Relaxed surfaces of CaTiO3 (R-3c)

Miller indices refer to the conventional cell with roughly a = 5.4 Å, c = 13.1 Å. A slab's termination, or an adsorbate's site, needn't be the most stable one. Unless it was free, the lattice is the bulk crystal's, which may come from another functional.

A (10-14) slab (8 Ca, 24 O and 8 Ti atoms), relaxed in r2SCAN with the first 16 atoms held:
40
Lattice="5.4273 0 0 0 7.6533 0 0 0 25.4392" pbc="T T F"
Ca 0 1.803 11.371
O 2.339 1.803 11.371
Ti 2.714 3.716 11.371
Ca 0 5.629 11.371
O 3.088 5.629 11.371
Ti 2.714 7.542 11.371
O 4.258 0.144 12.533
O 1.17 3.97 12.533
O 3.883 3.439 12.906
O 1.544 7.266 12.906
O 0.375 1.78 14.069
Ca 2.714 1.78 14.069
Ti 0 3.694 14.069
Ca 2.714 5.607 14.069
O 5.053 5.607 14.069
Ti 0 7.52 14.069
O 3.721 3.619 7.734
O 1.707 7.446 7.734
O 0.224 1.823 8.632
O 5.203 5.649 8.632
Ca 2.609 1.84 8.713
Ti 5.179 3.679 8.707
Ca 2.819 5.666 8.713
Ti 0.248 7.505 8.707
O 3.762 0.083 9.747
O 1.665 3.909 9.747
O 4.368 3.535 10.331
O 1.06 7.362 10.331
O 3.773 0.048 15.109
O 1.654 3.874 15.109
O 4.379 3.5 15.692
O 1.049 7.327 15.692
Ca 0.105 1.743 16.727
Ti 2.466 3.731 16.733
Ca 5.322 5.57 16.727
Ti 2.962 7.558 16.733
O 2.49 1.76 16.807
O 2.938 5.587 16.807
O 1.007 3.79 17.706
O 4.42 7.617 17.706

A (11-20) slab (8 Ca, 24 O and 8 Ti atoms), relaxed in r2SCAN with the first 16 atoms held:
40
Lattice="5.396 0 0 -0.0629 7.653 0 0 0 25.5001" pbc="T T F"
O -0.016 1.913 11.019
Ti 0 0 11.393
Ca 2.682 1.913 11.393
Ti -0.031 3.827 11.393
Ca 2.651 5.74 11.393
O -0.047 5.74 11.768
O 3.859 0.264 12.563
O 1.506 3.562 12.563
O 1.161 0.264 12.937
O 4.204 3.562 12.937
O 2.651 5.74 13.732
Ti 2.698 0 14.107
Ca -0.016 1.913 14.107
Ti 2.667 3.827 14.107
Ca -0.047 5.74 14.107
O 2.682 1.913 14.481
O 0.994 0.067 7.752
O 4.37 3.759 7.752
O 2.651 5.74 8.383
Ca -0.047 5.74 8.531
Ca -0.016 1.913 8.721
Ti 2.904 3.862 8.735
Ti 2.398 7.618 8.735
O 2.682 1.913 8.824
O 1.018 4.046 9.772
O 4.284 7.433 9.772
O 3.698 3.996 10.366
O 1.603 7.483 10.366
O 1 3.996 15.134
O 4.301 7.483 15.134
O 3.716 4.046 15.728
O 1.586 7.433 15.728
O -0.016 1.913 16.676
Ca 2.682 1.913 16.779
Ti 0.206 3.862 16.765
Ti 5.096 7.618 16.765
Ca 2.651 5.74 16.969
O -0.047 5.74 17.117
O 3.692 0.067 17.748
O 1.672 3.759 17.748

A (01-18) slab (14 Ca, 42 O and 14 Ti atoms), relaxed in r2SCAN with the first 26 atoms held:
70
Lattice="5.4273 0 0 0 13.2814 0 0 0 25.6879" pbc="T T F"
Ca 0 1.039 11.289
O 3.088 1.039 11.289
Ti 0 4.359 11.289
Ca 0 7.679 11.289
O 2.339 7.679 11.289
Ti 0 11 11.289
O 4.258 5.768 11.959
O 1.17 12.408 11.959
O 1.544 5.155 12.174
O 3.883 11.796 12.174
Ca 2.714 3.244 12.844
O 5.053 3.244 12.844
Ti 2.714 6.564 12.844
O 0.375 9.884 12.844
Ca 2.714 9.884 12.844
Ti 2.714 13.205 12.844
O 1.544 1.332 13.514
O 3.883 7.973 13.514
O 4.258 0.72 13.729
O 1.17 7.361 13.729
Ti 0 2.128 14.399
Ca 0 5.449 14.399
O 3.088 5.449 14.399
Ti 0 8.769 14.399
Ca 0 12.089 14.399
O 2.339 12.089 14.399
O 5.262 5.573 7.059
O 0.165 12.214 7.059
Ca 0.042 3.637 8.196
Ca 5.385 10.278 8.196
Ti 0.085 0.105 8.304
O 2.316 3.527 8.298
Ti 5.342 6.746 8.304
O 3.111 10.168 8.298
O 4.371 1.564 8.571
O 1.057 8.204 8.571
O 1.704 0.697 8.938
O 3.723 7.338 8.938
Ti 2.739 2.296 9.475
Ti 2.688 8.936 9.475
O 0.375 5.603 9.709
O 5.052 12.243 9.709
Ca 2.688 5.504 9.948
Ca 2.74 12.145 9.948
O 3.94 3.597 10.366
O 1.487 10.238 10.366
O 1.163 2.997 10.576
O 4.265 9.637 10.576
O 1.163 3.491 15.112
O 4.265 10.131 15.112
O 3.94 2.89 15.322
O 1.487 9.531 15.322
Ca 2.688 0.983 15.74
Ca 2.74 7.624 15.74
O 0.375 0.885 15.979
O 5.052 7.526 15.979
Ti 2.739 4.192 16.213
Ti 2.688 10.833 16.213
O 1.704 5.79 16.75
O 3.723 12.431 16.75
O 4.371 4.924 17.117
O 1.057 11.565 17.117
O 2.316 2.96 17.39
Ti 0.085 6.382 17.383
O 3.111 9.601 17.39
Ti 5.342 13.023 17.383
Ca 0.042 2.85 17.492
Ca 5.385 9.491 17.492
O 5.262 0.914 18.629
O 0.165 7.555 18.629

A (01-15) slab (20 Ca, 60 O and 20 Ti atoms), relaxed in r2SCAN with the first 32 atoms held:
100
Lattice="9.3823 0 0 -3.1395 10.3907 0 0 0 26.5148" pbc="T T F"
Ti 4.637 4.236 11.533
Ti 3.067 9.431 11.533
O 7.308 0.595 11.949
O 5.738 5.79 11.949
O 2.4 0.334 12.108
Ca 1.506 3.29 12.108
O 0.83 5.529 12.108
Ca -0.063 8.485 12.108
O 5.981 3.029 12.267
O 4.411 8.224 12.267
Ti 7.758 2.344 12.683
Ti 6.189 7.539 12.683
O 0.153 1.659 13.099
O -1.416 6.855 13.099
Ca 4.628 1.398 13.257
O 3.735 4.355 13.257
Ca 3.058 6.594 13.257
O 2.165 9.55 13.257
O -1.173 4.093 13.416
O -2.743 9.289 13.416
Ti 1.497 0.452 13.832
Ti -0.072 5.648 13.832
O 2.598 2.007 14.248
O 1.029 7.202 14.248
O 7.073 1.746 14.407
Ca 6.18 4.702 14.407
O 5.503 6.941 14.407
Ca 4.61 9.897 14.407
O 1.272 4.441 14.566
O -0.298 9.636 14.566
Ti 3.049 3.756 14.982
Ti 1.479 8.951 14.982
O 4.938 4.56 7.157
O 3.386 9.71 7.272
O 1.09 2.747 7.529
Ca 1.714 0.609 7.763
O 6.573 9.131 8.053
Ti 6.272 4.781 8.222
Ti 4.814 9.856 8.23
Ca 3.066 3.904 8.303
O 7.81 3.765 8.388
O 3.682 1.639 8.607
O 8.336 1.149 8.793
O 6.582 6.51 8.82
O 2.463 6.641 8.779
Ca 1.844 8.898 8.759
Ti 0.042 2.9 8.942
O -0.429 9.49 9.244
Ti -1.676 8.046 9.297
O 1.03 4.339 9.695
O 5.447 4.127 9.76
O 4.092 9.187 9.794
O 1.345 1.555 9.913
Ca 6.426 1.985 9.91
O -0.287 6.893 9.907
Ca 4.574 6.964 9.989
Ti 3.189 1.08 10.234
Ti 1.528 6.105 10.216
O 4.957 0.214 10.637
O 3.259 5.388 10.921
O -2.484 8.3 10.897
O 8.408 2.876 10.959
Ca -1.421 5.143 11.05
Ca 0.026 0.188 11.101
O 1.987 7.912 11.086
O 3.59 2.62 11.196
O 4.801 2.987 15.343
Ca -0.228 2.942 15.411
O 3.233 8.258 15.418
Ca -1.789 7.853 15.488
O 0.511 0.693 15.618
O -0.901 5.739 15.564
O 3.487 5.43 15.73
O 5.113 0.239 15.777
Ti 6.078 1.938 16.238
Ti 4.551 7.034 16.339
Ca 3.095 0.929 16.536
O 7.295 3.346 16.599
Ca 1.351 6.058 16.572
O 5.683 8.709 16.618
O 2.304 3.039 16.709
O 0.783 8.327 16.726
O 5.981 5.83 16.795
Ti 9.338 0.039 17.214
O 7.511 0.566 17.258
Ti 7.608 5.217 17.584
O -1.389 9.812 17.71
O 0.114 4.404 17.763
O 3.556 7.037 17.797
Ca 2.812 9.215 17.762
O 5.258 2.058 17.853
Ca 4.54 4.316 18.159
O -1.037 6.846 18.192
Ti 1.364 3.191 18.295
Ti -0.225 8.499 18.29
O 0.3 1.607 18.437
Ca 7.485 2.357 18.753
O 6.795 4.463 18.966
O 2.616 3.816 19.301
O 1.092 9.057 19.254

A (02-21) slab (20 Ca, 60 O and 20 Ti atoms), relaxed in r2SCAN with the first 36 atoms held:
100
Lattice="9.328 0 0 3.1578 10.3852 0 0 0 26.588" pbc="T T F"
O 0.662 1.021 11.3
O 2.241 6.214 11.3
Ti 9.328 2.836 11.559
Ti 10.907 8.029 11.559
O 8.666 4.652 11.818
O 10.245 9.844 11.818
Ca 3.103 1.893 12.137
O 3.784 4.131 12.137
Ca 4.682 7.085 12.137
O 5.363 9.323 12.137
O 7.767 2.088 12.457
O 9.346 7.281 12.457
Ti 6.207 0.949 12.716
Ti 7.785 6.142 12.716
O 6.225 5.002 12.975
O 7.804 10.195 12.975
Ca 9.31 0.006 13.294
O 10.208 2.96 13.294
Ca 10.889 5.198 13.294
O 11.787 8.153 13.294
O 5.326 2.439 13.613
O 6.905 7.632 13.613
Ti 4.664 4.255 13.872
Ti 6.243 9.447 13.872
O 2.423 0.877 14.131
O 4.002 6.07 14.131
O 6.869 0.356 14.451
Ca 7.767 3.311 14.451
O 8.448 5.549 14.451
Ca 9.346 8.503 14.451
O 3.103 3.507 14.77
O 4.682 8.699 14.77
Ti 1.543 2.367 15.029
Ti 3.121 7.56 15.029
O 9.31 1.228 15.288
O 10.889 6.421 15.288
O 10.686 8.313 7.316
O 9.203 3.43 7.45
O 3.583 1.384 7.581
Ca 6.211 9.642 7.788
O 7.51 7.619 8.033
O 6.35 2.109 8.164
Ti 9.224 8.391 8.242
Ti 7.691 3.372 8.281
Ca 1.736 2.545 8.404
O 0.846 0.311 8.704
Ca 2.94 7.448 8.698
O 2.275 5.259 8.791
O 8.721 10.045 8.817
Ti 4.719 1.537 8.944
O 7.177 5.027 8.929
O 5.163 8.188 9.104
Ti 6.302 6.699 9.342
O 3.996 3.129 9.601
Ca 7.716 0.509 9.804
Ca 9.548 5.439 9.834
O 9.849 7.746 9.839
O 8.259 2.751 9.919
O 3.206 0.296 10.006
O 4.775 5.758 10.063
Ti 3.157 4.706 10.274
Ti 4.596 10.024 10.261
O 1.512 3.521 10.625
O 3.009 8.81 10.572
O 5.566 1.453 10.947
O 7.04 6.973 10.949
Ca 6.101 3.716 11.02
Ca 7.878 9.196 11.003
Ca 4.682 1.637 15.578
O 5.484 4.334 15.637
Ca 6.381 6.475 15.59
O 7.331 9.687 15.627
O 10.004 3.75 15.988
O 11.638 9.026 15.958
Ti 7.805 0.54 16.271
Ti 9.415 5.619 16.356
O 6.802 2.106 16.533
O 8.6 7.448 16.61
O 2.357 1.551 16.701
O 3.829 6.903 16.735
Ca 3.188 4.687 16.801
Ca 4.398 9.901 16.78
O 7.756 4.859 16.992
Ti 7.788 9.062 17.237
O 9.535 9.773 17.412
Ti 6.287 3.922 17.629
O 6.086 8.175 17.604
O 8.725 0.71 17.841
O 4.552 2.774 17.816
O 10.47 5.616 17.8
Ca 10.973 7.874 17.841
Ca 9.335 2.983 18.206
Ti 3.161 1.712 18.341
Ti 4.766 7.095 18.31
O 5.213 5.307 18.387
O 4.112 0.09 18.57
Ca 6.31 1.121 18.794
O 7.142 3.148 18.988
O 3.517 7.968 19.141
O 1.939 2.479 19.29

A (12-32) slab (12 Ca, 36 O and 12 Ti atoms), relaxed in r2SCAN with the first 22 atoms held:
60
Lattice="7.6533 0 0 -3.7602 8.5365 0 0 0 25.3116" pbc="T T F"
Ca 1.935 4.283 10.941
Ca 5.762 4.283 10.941
O 3.616 8.434 11.177
O 1.913 1.606 11.443
O 3.594 5.757 11.68
Ti 0 1.725 11.798
Ti 3.827 1.725 11.798
O 0.299 6.23 11.917
O 5.74 1.844 12.153
O 0.277 3.553 12.419
Ca -1.869 7.704 12.656
Ca 1.958 7.704 12.656
O 3.572 3.319 12.893
O -1.891 5.027 13.158
O 3.55 0.642 13.395
Ti 0.022 5.146 13.513
Ti 3.849 5.146 13.513
O 0.255 1.114 13.632
O 1.935 5.265 13.869
O 4.125 6.973 14.134
Ca 1.913 2.588 14.371
Ca 5.74 2.588 14.371
O -0.794 4.052 7.077
Ca -1.639 6.077 7.638
O 4.591 2.061 7.8
O 1.925 3.105 8.402
O -0.239 7.618 8.381
Ti 3.776 3.387 8.521
Ti 0.09 3.524 8.461
O -3.45 7.962 8.517
O 4.402 5.126 8.828
Ca 5.812 0.519 8.942
Ca 2.086 0.685 9.245
O -0.088 4.984 9.523
O -0.515 2.315 9.753
O 2.024 6.699 9.752
Ti 0.181 6.9 10.022
Ti 3.949 6.9 9.982
O 3.911 2.981 10.294
O -1.836 6.906 10.435
O 4.15 0.195 10.68
O -0.301 6.676 14.631
O 1.925 8.501 14.877
O -0.062 3.89 15.018
Ti -0.092 8.508 15.289
Ti 3.793 8.508 15.33
O 1.825 0.172 15.56
O 4.364 4.556 15.559
O 3.937 1.887 15.789
Ca 1.763 6.186 16.067
Ca -1.963 6.352 16.369
O -0.554 1.745 16.483
Ti 0.073 3.485 16.791
O 3.539 7.446 16.795
Ti 3.759 3.347 16.85
O 1.924 3.766 16.909
O 0.328 7.79 16.931
O -0.742 4.81 17.512
Ca 5.488 0.794 17.674
O 4.643 2.819 18.235
